Relaxed structures from a DFT study of these cases:
- an O vacancy with added N near the interface of amorphous HfO2 on amorphous InGa3Zn2O8
- an O vacancy near the interface of amorphous HfO2 on amorphous InGa3Zn2O8

They can include metastable forms and reference structures, such as a clean host or a free molecule. Learned potentials proposed many of the starting structures, and made any amorphous part.

A periodic cell (Ga30Hf40In10NO159Zn20, charge +3), relaxed in r2SCAN:
260
Lattice="11 0 0 0 11 0 0 0 25.96" pbc="T T T"
Ga 0.889 4.785 0.276
O 0.661 1.302 0.358
Ga 1.858 9.307 0.565
O 4.568 5.687 0.739
O 4.306 10.982 0.664
O 0.643 7.954 0.785
O 3.518 8.437 0.916
Zn 4.8 1.874 1.022
O 10.298 5.776 0.987
In 9.731 2.441 1.078
O 7.698 9.958 1.327
Zn 7.292 0.855 1.706
O 1.88 5.503 1.723
O 7.223 5.865 1.707
Zn 7.136 7.963 1.79
In 9.807 9.847 1.815
O 1.057 10.346 1.91
Ga 1.428 1.307 2.102
O 6.253 2.629 2.145
Zn 5.762 4.582 2.138
Ga 4.535 9.78 2.104
O 3.186 2.033 2.191
O 0.621 3.068 2.326
Ga 0.54 6.774 2.296
O 9.12 7.803 2.283
O 9.349 0.873 2.446
Ga 8.931 5.592 2.534
In 3.488 6.796 2.483
O 8.913 3.713 2.56
Zn 2.705 3.846 2.733
O 5.276 8.092 2.852
O 5.779 0.077 2.981
O 1.718 7.88 3.179
O 4.279 4.961 3.409
O 3.36 10.162 3.477
Zn 7.579 2.85 3.642
O 10.609 5.809 3.584
Zn 4.054 1.003 3.724
Ga 1.506 9.692 3.715
Ga 0.218 4.084 3.853
O 1.182 0.79 4.019
O 10.33 9.685 3.973
O 8.176 6.123 4.249
In 10.098 0.842 4.47
In 9.109 7.993 4.454
Ga 6.785 10.7 4.453
O 1.936 4.293 4.572
Ga 5.495 7.955 4.699
O 7.151 8.941 4.684
O 8.027 1.072 4.879
O 3.467 6.982 4.897
O 10.286 2.998 5.004
O 6.598 3.617 5.077
Ga 3.466 5.144 5.173
O 3.674 1.956 5.292
Ga 7.202 5.26 5.491
O 1.649 9.451 5.598
O 5.881 6.496 5.704
O 5.902 0.323 5.946
In 1.884 1.224 6.003
Zn 5.029 2.976 6.116
Ga 2.805 8.165 6.113
O 4.622 8.796 6.327
O 9.755 7.987 6.438
O 10.807 0.372 6.525
Ga 7.443 1.255 6.707
Zn 0.042 9.388 6.698
Ga 10.471 3.494 6.756
O 4.067 4.604 6.85
Ga 4.784 10.491 7.097
O 10.561 5.244 7.248
O 7.927 5.31 7.213
O 1.025 2.652 7.303
O 3.069 0.069 7.44
Zn 5.677 7.324 7.387
O 6.266 2.429 7.539
O 9.056 2.439 7.479
Ga 9.119 6.698 7.567
O 2.089 7.625 7.736
O 8.293 10.889 7.719
Ga 9.899 0.79 8.116
Zn 0.974 6.054 8.129
O 7.379 7.753 8.258
In 7.641 3.73 8.578
O 5.76 10.527 8.645
O 0.476 9.886 8.682
Ga 4.224 4.786 8.751
Ga 7.429 9.563 8.784
Zn 1.896 2.688 8.923
O 4.559 6.796 8.883
Ga 2.271 10.409 8.954
Zn 5.41 1.676 9.174
O 3.803 3.009 9.211
O 10.195 7.017 9.155
O 2.398 5.602 9.503
Ga 2.88 7.533 9.481
O 6.002 4.756 9.639
O 9.959 1.156 9.941
Ga 10.705 8.742 9.941
O 3.46 9.305 9.877
O 1.983 0.879 9.985
O 7.144 2.171 10.016
O 8.914 9.419 10.026
O 8.86 4.348 10.209
In 6.293 6.789 10.187
O 6.367 8.958 10.528
O 1.216 3.3 10.647
Ga 9.513 6.004 10.583
O 1.319 7.854 10.629
O 4.81 0.918 10.836
Ga 4.926 10.114 10.816
Zn 0.496 0.359 11.018
Ga 8.365 1.206 10.953
Ga 1.831 5.019 11.209
O 8.129 6.968 11.245
In 3.225 2.122 11.321
Zn 7.177 3.66 11.437
In 10.396 3.167 11.633
O 10.921 5.402 11.62
Ga 7.943 8.898 11.573
O 3.393 4.157 11.799
O 10.919 9.565 11.788
O 4.982 6.835 11.9
O 7.921 10.86 12.141
O 8.56 2.531 12.264
Ga 4.668 5.18 12.539
Ga 1.028 8.152 12.503
O 10.829 1.18 12.611
O 2.016 6.339 12.801
O 5.024 10.03 12.752
O 6.083 4.079 12.92
O 2.551 1.019 12.972
Zn 9.829 10.595 13.07
Zn 5.566 8.167 13.213
O 7.427 8.586 13.313
O 0.747 3.625 13.4
O 10.499 7.456 13.556
Hf 0.308 5.58 13.744
Zn 3.361 10.378 13.684
O 2.175 8.685 13.92
Hf 6.838 0.225 14.026
Hf 1.102 1.761 14.18
N 9.358 4.51 14.184
O 4.18 5.223 14.398
O 5.32 1.69 14.454
Zn 8.863 8.055 14.489
Hf 3.144 6.988 14.72
O 8.761 10.229 14.664
Hf 5.436 3.711 14.906
O 4.916 7.875 15.002
O 0.446 10.912 15.128
O 9.687 5.173 15.21
O 7.846 1.567 15.263
O 10.366 2.231 15.267
O 1.522 5.818 15.333
O 5.883 10.389 15.488
O 2.446 2.26 15.614
O 3.136 10.53 15.645
O 7.011 4.484 15.788
Hf 9.629 0.489 15.972
Hf 8.749 3.279 16.005
Hf 4.441 0.974 16.226
O 7.945 7.585 16.194
Hf 1.448 9.522 16.313
O 2.666 7.677 16.646
Hf 6.158 8.675 16.578
O 4.713 3.146 16.694
O 10.911 7.857 16.669
O 0.252 4.115 17.014
Hf 0.982 6.196 17.272
Hf 1.984 3.039 17.374
O 5.44 7 17.54
O 10.306 10.251 17.459
O 9.264 1.778 17.627
Hf 7.047 5.636 17.649
O 5.863 0.997 17.651
O 8.673 4.337 17.666
Hf 9.21 8.364 17.8
O 7.607 9.654 17.791
O 2.09 10.025 18.031
O 3.35 1.61 18.071
O 2.432 4.898 18.131
O 5.039 9.475 18.14
O 0.729 1.893 18.483
Hf 3.731 7.923 18.539
O 8.275 6.799 18.74
Hf 5.257 2.668 18.79
Hf 10.223 3.629 18.849
O 6.117 4.49 18.86
O 10.844 5.692 18.935
O 1.711 7.422 19.034
Hf 10.133 0.474 19.132
Hf 6.495 10.838 19.277
Hf 2.766 0.3 19.532
O 10.207 8.327 19.555
O 6.964 1.965 19.758
O 3.905 6.4 19.856
O 4.702 0.841 20.082
Hf 1.832 5.573 20.096
O 8.488 10.702 20.063
O 8.923 4.443 20.205
O 3.285 9.34 20.162
O 0.741 10.795 20.2
O 0.829 3.826 20.32
O 9.842 2.067 20.406
O 4.341 3.418 20.478
Hf 9.507 6.395 20.491
Hf 0.945 8.739 20.611
O 6.227 9.7 20.998
O 2.394 1.604 21.125
Hf 7.707 3.144 21.237
O 0.459 6.728 21.32
O 8.131 7.633 21.319
Hf 4.723 5.259 21.401
Hf 0.543 2.2 21.553
O 6.702 4.855 21.804
Hf 8.205 9.572 21.826
O 2.661 5.492 21.902
Hf 4.426 8.98 21.946
O 10.376 9.393 21.964
Hf 4.268 1.964 22.057
O 5.354 7.13 22.106
O 2.316 8.38 22.198
O 9.176 5.633 22.44
O 6.278 2.093 22.478
O 4.227 10.911 22.531
O 8.739 2.773 22.935
O 4.305 3.921 22.984
Hf 7.307 6.622 22.952
O 0.488 3.427 23.108
O 0.49 0.88 23.222
Hf 1.655 6.727 23.201
O 7.327 8.633 23.503
O 8.759 10.707 23.491
Hf 10.742 10.101 23.803
Hf 9.676 4.351 23.908
O 3.202 1.676 24.026
O 0.327 8.141 24.006
O 4.338 8.886 24.048
Hf 7.132 2.145 24.401
O 5.861 5.893 24.461
O 3.162 6.333 24.458
O 0.342 5.736 24.567
Hf 3.942 10.826 24.585
O 6.1 0.252 24.653
Hf 1.299 2.167 24.664
O 8.555 6.426 24.707
Hf 4.182 4.438 24.897
O 1.937 10.223 24.942
O 8.066 3.845 25.095
Hf 7.547 9.938 25.161
O 5.458 2.937 25.41
Hf 4.718 7.411 25.386
O 10.705 3.456 25.523
O 2.358 3.782 25.519
Hf 10.204 7.306 25.46
O 9.655 9.38 25.551
Zn 7.244 5.412 25.83
O 8.234 1.206 25.86
O 6.383 8.333 25.943

A periodic cell (Ga30Hf40In10NO159Zn20, charge +3), relaxed in r2SCAN:
260
Lattice="11 0 0 0 11 0 0 0 25.96" pbc="T T T"
O 6.334 8.385 -0.002
Ga 0.893 4.832 0.223
O 0.636 1.314 0.369
Ga 1.842 9.344 0.559
O 4.547 5.729 0.729
O 4.312 10.981 0.656
O 0.599 8.012 0.805
O 3.487 8.455 0.912
Zn 4.788 1.882 0.992
O 10.299 5.82 0.96
In 9.742 2.436 1.088
O 7.718 9.954 1.331
Zn 7.296 0.846 1.729
O 1.861 5.5 1.704
O 7.209 5.871 1.714
Zn 7.115 7.968 1.79
In 9.807 9.824 1.842
O 1.046 10.353 1.936
Ga 1.416 1.293 2.115
O 6.241 2.618 2.142
Zn 5.742 4.574 2.091
Ga 4.527 9.769 2.094
O 3.172 2.019 2.166
Ga 0.535 6.776 2.286
O 9.085 7.79 2.328
O 0.608 3.037 2.367
O 9.345 0.867 2.473
Ga 8.925 5.606 2.53
In 3.489 6.765 2.465
O 8.922 3.722 2.557
Zn 2.661 3.829 2.704
O 5.255 8.074 2.856
O 5.795 0.053 2.991
O 1.732 7.864 3.171
O 4.266 4.897 3.379
O 3.366 10.165 3.477
Zn 7.576 2.868 3.619
O 10.614 5.799 3.574
Zn 4.078 1.008 3.683
Ga 1.53 9.674 3.73
Ga 0.188 4.068 3.874
O 1.187 0.769 4.049
O 10.318 9.656 4.018
O 8.19 6.066 4.281
In 10.1 0.817 4.497
In 9.081 7.954 4.488
Ga 6.769 10.653 4.478
O 1.92 4.232 4.583
Ga 5.472 7.889 4.703
O 7.121 8.887 4.705
O 3.477 6.888 4.877
O 8.042 0.977 4.951
O 10.26 2.976 5.034
O 6.654 3.557 5.111
O 3.724 1.984 5.24
Ga 3.484 5.041 5.155
Ga 7.224 5.21 5.533
O 1.636 9.352 5.598
O 5.893 6.441 5.718
O 5.907 0.237 6.001
In 1.917 1.324 5.969
Zn 5.109 2.891 6.128
Ga 2.76 8.036 6.09
O 4.573 8.707 6.338
O 9.737 7.921 6.475
O 10.832 0.375 6.558
Zn 10.988 9.373 6.61
Ga 7.489 1.12 6.771
Ga 10.45 3.412 6.798
O 4.102 4.509 6.838
Ga 4.726 10.402 7.093
O 1.082 2.708 7.31
O 7.909 5.23 7.275
O 10.497 5.155 7.329
O 3.037 0.095 7.372
Zn 5.665 7.27 7.397
O 6.316 2.322 7.577
O 9.114 2.326 7.594
Ga 9.109 6.633 7.624
O 2.028 7.456 7.686
O 8.329 10.8 7.854
Ga 9.98 0.643 8.241
Zn 0.937 5.922 8.181
O 7.398 7.666 8.261
In 7.679 3.62 8.625
O 5.74 10.406 8.636
Ga 4.282 4.698 8.721
O 0.334 9.903 8.659
Ga 2.157 10.398 8.83
O 4.549 6.672 8.874
Ga 7.43 9.445 8.851
Zn 1.875 2.678 8.971
Zn 5.476 1.536 9.176
O 3.821 2.941 9.227
O 10.172 6.931 9.252
Ga 2.843 7.438 9.406
O 3.41 9.225 9.517
O 6.032 4.629 9.62
O 2.35 5.526 9.575
O 1.979 0.838 9.93
Ga 10.681 8.741 9.993
O 9.969 1.104 10.119
O 7.185 2.053 10.079
In 6.327 6.655 10.177
O 8.907 9.396 10.162
O 8.848 4.177 10.359
O 6.398 8.833 10.489
O 1.307 7.87 10.58
Ga 4.84 9.919 10.589
O 1.208 3.214 10.739
Ga 9.522 5.874 10.674
O 4.88 0.737 10.822
Ga 8.288 0.914 10.985
In 3.357 2.04 11.226
Zn 0.784 0.404 11.324
Ga 1.853 4.932 11.297
O 8.134 6.858 11.255
In 10.284 2.891 11.508
Zn 7.154 3.46 11.534
Ga 7.901 8.816 11.681
O 10.84 5.114 11.787
O 0.054 9.67 11.819
O 3.363 4 11.924
O 5.065 6.591 11.855
O 7.679 10.729 12.229
O 4.419 9.295 12.268
Ga 1.096 8.143 12.442
O 8.44 2.187 12.457
Ga 4.716 4.998 12.568
O 2.009 6.31 12.746
O 2.687 0.814 12.763
O 0.046 1.319 12.886
O 6.124 3.941 13.035
Zn 5.578 8.014 13.119
O 10.494 7.537 13.286
Zn 10.139 10.455 13.349
O 7.444 8.337 13.375
Zn 3.455 10.12 13.568
Hf 0.139 5.714 13.765
O 0.952 3.468 13.942
O 2.05 8.61 14.018
Hf 7.313 0.831 14.07
N 10.761 3.604 14.274
Hf 1.665 1.264 14.425
O 4.174 5.238 14.389
Zn 8.659 7.408 14.451
Hf 3.088 6.932 14.672
O 8.787 10.691 14.73
O 5.646 1.918 14.836
O 4.814 7.951 14.92
O 9.497 5.748 14.954
O 0.347 10.641 14.969
Hf 5.462 3.89 15.159
O 6.037 10.544 15.182
O 8.394 2.158 15.304
O 1.435 5.83 15.3
O 2.931 10.775 15.346
O 3.042 2.436 15.508
O 7.074 4.924 15.684
Hf 8.949 4.052 15.887
O 0.546 1.851 16.049
Hf 9.834 0.822 16.116
O 7.889 7.835 16.19
Hf 1.339 9.369 16.224
Hf 4.601 0.753 16.252
Hf 6.094 8.823 16.357
O 2.593 7.661 16.586
O 10.841 7.947 16.692
O 10.904 4.199 16.88
O 5.189 3.936 17.131
Hf 1.863 2.926 17.204
Hf 0.821 6.214 17.224
O 4.649 9.808 17.455
O 10.06 10.343 17.478
O 5.408 7.23 17.58
O 5.963 1.185 17.661
O 8.412 4.308 17.735
Hf 6.745 5.628 17.822
Hf 9 8.461 17.802
O 3.449 1.763 17.923
O 9.48 1.853 17.856
O 1.989 10.101 17.873
O 2.181 4.803 18.025
O 7.327 9.656 17.951
Hf 3.633 8.094 18.421
O 0.983 1.844 18.686
O 8.155 6.815 18.715
Hf 5.246 2.818 18.866
Hf 10.098 3.645 18.907
O 10.734 5.718 18.892
O 1.635 7.466 18.955
Hf 10.15 0.462 19.231
Hf 6.528 0.04 19.34
Hf 2.688 0.455 19.392
O 6.052 4.749 19.442
O 10.11 8.372 19.54
O 3.818 6.467 19.693
O 6.956 2.1 19.815
O 4.668 0.93 20.007
Hf 1.805 5.606 20.013
O 3.374 9.442 20.003
O 8.458 10.802 20.121
O 8.862 4.481 20.229
O 0.789 10.748 20.193
O 0.731 3.915 20.347
O 9.867 2.085 20.466
O 4.147 3.44 20.456
Hf 9.445 6.448 20.466
Hf 0.876 8.739 20.561
O 6.203 9.78 20.96
O 2.378 1.579 21.14
Hf 4.764 5.321 21.211
Hf 7.653 3.245 21.337
O 0.418 6.745 21.273
O 8.084 7.671 21.328
Hf 0.569 2.283 21.555
O 2.685 5.574 21.798
Hf 8.159 9.607 21.843
Hf 4.402 9.034 21.871
O 10.327 9.423 21.947
O 6.663 4.891 21.983
O 5.329 7.179 22.011
Hf 4.217 2.015 22.056
O 2.314 8.415 22.075
O 9.147 5.664 22.439
O 6.243 2.128 22.5
O 4.231 10.949 22.513
O 4.283 3.979 22.922
O 8.722 2.804 22.978
Hf 7.27 6.66 22.966
O 0.489 3.472 23.134
Hf 1.668 6.76 23.127
O 0.464 0.923 23.226
O 7.266 8.688 23.505
O 8.736 10.74 23.495
Hf 10.723 10.141 23.779
Hf 9.666 4.393 23.919
O 3.193 1.707 24.016
O 0.37 8.191 23.975
O 4.303 8.905 24.001
Hf 7.117 2.184 24.427
O 3.137 6.364 24.422
O 0.345 5.778 24.523
O 5.834 5.96 24.468
Hf 3.946 10.844 24.56
O 6.091 0.288 24.664
Hf 1.287 2.182 24.674
O 8.543 6.492 24.712
Hf 4.17 4.479 24.822
O 1.935 10.275 24.947
O 8.056 3.894 25.112
Hf 7.536 9.967 25.169
O 5.439 2.985 25.406
Hf 10.226 7.345 25.418
Hf 4.678 7.456 25.374
O 10.702 3.488 25.534
O 2.355 3.815 25.486
O 9.648 9.4 25.525
Zn 7.229 5.467 25.825
O 8.219 1.235 25.88

A periodic cell (Ga30Hf40In10NO159Zn20, net moment 1 μB), relaxed in r2SCAN:
260
Lattice="11 0 0 0 11 0 0 0 25.96" pbc="T T T"
O 6.258 8.413 0.015
Ga 0.866 4.85 0.178
O 0.643 1.344 0.393
Ga 1.803 9.373 0.552
O 4.513 5.747 0.738
O 4.281 10.992 0.663
O 0.48 8.107 0.849
O 10.273 5.841 0.94
O 3.432 8.46 0.911
Zn 4.777 1.89 0.985
In 9.757 2.441 1.103
O 7.705 9.97 1.307
Zn 7.294 0.856 1.707
O 1.827 5.519 1.664
O 7.177 5.859 1.702
Zn 7.074 7.973 1.777
In 9.795 9.805 1.817
O 1.058 10.382 1.949
Ga 1.417 1.298 2.143
O 6.224 2.62 2.135
Zn 5.707 4.575 2.067
Ga 4.5 9.773 2.091
O 3.168 2.034 2.184
Ga 0.507 6.782 2.264
O 9.013 7.78 2.337
O 0.6 3.041 2.392
O 9.348 0.856 2.472
Ga 8.891 5.616 2.523
In 3.468 6.766 2.461
O 8.902 3.728 2.551
Zn 2.63 3.849 2.699
O 5.229 8.077 2.858
O 5.777 0.055 2.981
O 1.713 7.853 3.158
O 4.242 4.901 3.375
O 3.353 10.162 3.487
Zn 7.556 2.868 3.615
O 10.588 5.806 3.554
Zn 4.064 1.009 3.704
Ga 1.51 9.66 3.735
Ga 0.165 4.079 3.892
O 10.316 9.634 3.977
O 1.177 0.758 4.076
O 8.173 6.045 4.286
In 10.087 0.79 4.506
In 9.063 7.945 4.488
Ga 6.747 10.64 4.468
O 1.899 4.287 4.566
Ga 5.448 7.87 4.713
O 7.101 8.874 4.693
O 8.022 0.96 4.939
O 3.477 6.902 4.877
O 10.239 2.965 5.028
O 6.607 3.546 5.095
Ga 3.475 5.05 5.165
O 3.685 1.968 5.266
Ga 7.217 5.179 5.546
O 1.63 9.327 5.601
O 5.888 6.417 5.716
O 5.87 0.222 5.981
In 1.913 1.225 6.024
Ga 2.767 8.027 6.129
Zn 5.069 2.889 6.165
O 9.748 7.892 6.448
O 4.584 8.681 6.353
O 10.815 0.319 6.561
Zn 0.018 9.314 6.687
Ga 7.45 1.09 6.768
Ga 10.452 3.389 6.8
O 4.078 4.514 6.841
Ga 4.753 10.365 7.133
O 1.066 2.646 7.309
O 10.541 5.139 7.28
O 7.942 5.179 7.267
O 3.048 0.015 7.409
Zn 5.673 7.219 7.415
O 6.307 2.309 7.57
O 9.093 2.304 7.561
Ga 9.122 6.61 7.612
O 2.05 7.43 7.713
O 8.314 10.738 7.781
Ga 9.92 0.623 8.211
O 7.417 7.634 8.221
Zn 0.939 5.882 8.254
O 5.788 10.396 8.639
In 7.696 3.589 8.66
O 0.406 9.81 8.664
Ga 4.208 4.654 8.769
O 4.559 6.641 8.883
Ga 7.46 9.398 8.865
Ga 2.207 10.329 8.908
Zn 1.773 2.64 9.021
Zn 5.452 1.538 9.188
O 3.767 2.863 9.175
O 10.22 6.893 9.191
Ga 2.869 7.387 9.451
O 6.013 4.595 9.589
O 2.384 5.456 9.578
O 3.481 9.174 9.573
O 1.946 0.771 9.977
O 9.896 0.99 10.044
Ga 10.735 8.67 10.01
O 7.191 2.012 10.056
O 8.958 9.291 10.125
In 6.318 6.614 10.205
O 8.882 4.142 10.417
O 6.433 8.801 10.49
O 1.367 7.842 10.607
O 1.098 3.153 10.741
Ga 9.578 5.855 10.655
Ga 4.887 9.887 10.674
O 4.84 0.715 10.806
Ga 8.285 0.879 11.02
Zn 0.483 0.411 11.135
In 3.294 1.987 11.241
O 8.157 6.819 11.172
Ga 1.825 4.817 11.363
Zn 7.18 3.431 11.512
O 3.486 4.014 11.743
O 0.032 5.415 11.654
Ga 7.97 8.743 11.698
O 5.037 6.686 11.858
O 0.082 9.582 11.866
In 10.234 3.13 11.953
O 7.74 10.596 12.215
O 4.535 9.398 12.4
O 8.208 2.037 12.512
Ga 4.692 5.071 12.546
Ga 1.136 8.036 12.507
O 10.877 1.251 12.772
O 2.707 0.919 12.923
O 6.232 4.157 12.927
O 2.138 6.33 12.851
Zn 5.678 8.055 13.19
O 1.175 3.685 13.357
O 10.581 7.421 13.439
O 7.587 8.161 13.39
Zn 10.298 10.386 13.446
Zn 3.434 10.226 13.629
N 9.667 4.156 13.742
Hf 0.273 5.543 13.872
Hf 7.364 0.793 14.08
Hf 1.413 1.872 14.113
O 2.091 8.629 14.081
O 4.349 5.245 14.411
Zn 8.879 7.338 14.563
O 5.647 2.025 14.669
Hf 3.186 6.916 14.728
O 8.89 10.648 14.733
Hf 5.848 4.024 15.005
O 4.914 7.95 14.973
O 0.54 10.909 15.068
O 6.081 10.611 15.272
O 8.336 2.085 15.379
O 1.686 5.642 15.393
O 2.858 2.34 15.514
O 3.299 10.55 15.535
O 7.439 5.03 15.567
O 10.112 5.895 15.638
O 0.097 2.365 15.652
Hf 9.261 3.962 15.87
Hf 9.861 0.834 16.107
Hf 4.572 0.993 16.1
Hf 1.55 9.487 16.15
O 7.931 7.827 16.191
Hf 6.162 8.86 16.427
O 2.677 7.681 16.609
O 10.984 8.112 16.691
O 5.447 3.953 16.985
Hf 0.713 6.23 17.097
Hf 1.804 3.017 17.158
O 0.003 4.139 17.154
O 5.47 7.188 17.545
O 10.151 10.38 17.494
O 5.931 1.213 17.591
O 8.469 4.285 17.737
Hf 9.138 8.493 17.742
Hf 6.887 5.643 17.758
O 9.491 1.846 17.886
O 3.499 1.924 17.898
O 4.954 9.712 17.936
O 7.513 9.727 17.866
O 2.165 10.09 17.891
O 2.229 4.83 18.035
Hf 3.685 8.09 18.431
O 1.03 1.743 18.497
O 8.249 6.857 18.7
Hf 5.29 2.87 18.769
Hf 10.051 3.657 18.948
O 10.765 5.785 18.936
O 1.655 7.521 18.989
Hf 10.08 0.42 19.241
Hf 6.409 10.953 19.199
Hf 2.689 0.505 19.305
O 6.089 4.795 19.383
O 10.14 8.458 19.545
O 3.84 6.481 19.683
O 6.922 2.112 19.776
Hf 1.787 5.627 19.929
O 4.637 0.936 19.979
O 3.255 9.434 20.093
O 8.364 10.817 20.107
O 0.785 10.805 20.182
O 0.751 3.886 20.319
O 8.867 4.543 20.311
O 4.22 3.453 20.426
O 9.877 2.078 20.459
Hf 9.467 6.525 20.461
Hf 0.975 8.786 20.516
O 6.139 9.757 20.912
O 2.377 1.615 21.11
Hf 4.752 5.339 21.164
Hf 7.593 3.263 21.281
O 0.412 6.805 21.283
O 8.055 7.705 21.327
Hf 0.571 2.273 21.533
O 2.666 5.596 21.75
Hf 8.093 9.65 21.8
Hf 4.376 9.056 21.861
O 10.268 9.48 21.93
Hf 4.221 2.017 21.986
O 6.643 4.92 21.973
O 5.293 7.192 22.017
O 2.287 8.45 22.15
O 6.232 2.143 22.502
O 9.138 5.755 22.519
O 4.242 10.973 22.52
O 8.712 2.802 22.913
O 4.249 3.975 22.895
Hf 7.229 6.701 22.959
O 0.498 3.469 23.12
Hf 1.634 6.774 23.077
O 0.436 0.934 23.231
O 7.145 8.743 23.467
O 8.663 10.77 23.485
Hf 10.658 10.155 23.739
Hf 9.682 4.352 23.836
O 3.177 1.721 24.013
O 0.339 8.215 23.976
O 4.261 8.928 24.016
Hf 7.112 2.216 24.406
O 3.095 6.358 24.413
O 0.303 5.793 24.504
O 5.784 5.972 24.465
Hf 3.932 10.868 24.557
O 6.078 0.327 24.701
Hf 1.283 2.17 24.672
Hf 4.144 4.484 24.777
O 8.419 6.711 24.771
O 8.027 3.979 25
O 1.923 10.317 24.957
Hf 7.492 9.951 25.139
O 5.431 3.014 25.403
Hf 10.184 7.362 25.391
Hf 4.619 7.461 25.36
O 10.672 3.495 25.517
O 2.331 3.823 25.47
O 9.6 9.435 25.495
Zn 7.212 5.511 25.799
O 8.22 1.328 25.891
